Relaxed crystal structures

Al4Sb3As (P-43m), relaxed in HSE06+D3:
{"group": "P-43m", "cell": {"a": 5.966}, "sites": [["Al", "4e", 0.2402, 0.2402, 0.2402], ["Sb", "3c", 0, 0.5, 0.5], ["As", "1a", 0, 0, 0]]}

AlSiTe (R-3m), relaxed in HSE06+D3:
{"group": "R-3m", "cell": {"a": 3.944, "c": 34.414}, "sites": [["Al", "6c", 0, 0, 0.2473], ["Si", "6c", 0, 0, 0.1772], ["Te", "6c", 0, 0, 0.3818]]}

CdAl4As4Se (R3m), relaxed in HSE06+D3:
{"group": "R3m", "cell": {"a": 4.004, "c": 49.797}, "sites": [["Cd", "3a", 0, 0, 0], ["Al", "3a", 0, 0, 0.1964], ["Al", "3a", 0, 0, 0.4001], ["Al", "3a", 0, 0, 0.5944], ["Al", "3a", 0, 0, 0.7983], ["As", "3a", 0, 0, 0.0512], ["As", "3a", 0, 0, 0.2455], ["As", "3a", 0, 0, 0.4492], ["As", "3a", 0, 0, 0.8473], ["Se", "3a", 0, 0, 0.6421]]}

CdAl4As4Se (I-4), relaxed in HSE06+D3:
{"group": "I-4", "cell": {"a": 8.987, "c": 5.702}, "sites": [["Cd", "2a", 0, 0, 0], ["Se", "2c", 0, 0.5, 0.25], ["Al", "8g", 0.3981, 0.7966, 0.0106], ["As", "8g", 0.2095, 0.8934, 0.2664]]}

LiAlTeSe (Cc), relaxed in HSE06+D3:
{"group": "Cc", "cell": {"a": 8.451, "b": 8.468, "c": 6.867, "beta": 126.17}, "sites": [["Li", "4a", 0, 0.1428, 0], ["Al", "4a", 0.0283, 0.3846, 0.4991], ["Te", "4a", 0.1506, 0.128, 0.7496], ["Se", "4a", 0.1377, 0.3862, 0.2489]]}

LiAlTeSe (Pna21), relaxed in HSE06+D3:
{"group": "Pna2_1", "cell": {"a": 7.219, "b": 8.367, "c": 6.607}, "sites": [["Li", "4a", 0.1051, 0.6358, 0.99], ["Al", "4a", 0.065, 0.1173, 0.0281], ["Se", "4a", 0.0651, 0.1193, 0.3896], ["Te", "4a", 0.0973, 0.6277, 0.3974]]}

Al5As3S3 (Pmm2), relaxed in HSE06+D3:
{"group": "Pmm2", "cell": {"a": 3.838, "b": 11.469, "c": 5.474}, "sites": [["Al", "1a", 0, 0, 0], ["Al", "2g", 0, 0.3487, 0.0326], ["Al", "2h", 0.5, 0.1774, 0.5045], ["As", "1c", 0.5, 0, 0.2644], ["As", "2g", 0, 0.179, 0.7668], ["S", "1b", 0, 0.5, 0.7938], ["S", "2h", 0.5, 0.3421, 0.2744]]}

Al5As3S3 (Cm), relaxed in HSE06+D3:
{"group": "Cm", "cell": {"a": 6.569, "b": 11.46, "c": 6.673, "beta": 109.95}, "sites": [["Al", "4b", 0, 0.336, 0], ["Al", "2a", 0.4869, 0, 0.5362], ["Al", "4b", 0.0008, 0.161, 0.5335], ["As", "4b", 0.1113, 0.3315, 0.3878], ["As", "2a", 0.6726, 0, 0.909], ["S", "2a", 0.1155, 0, 0.404], ["S", "4b", 0.1278, 0.1658, 0.8957]]}
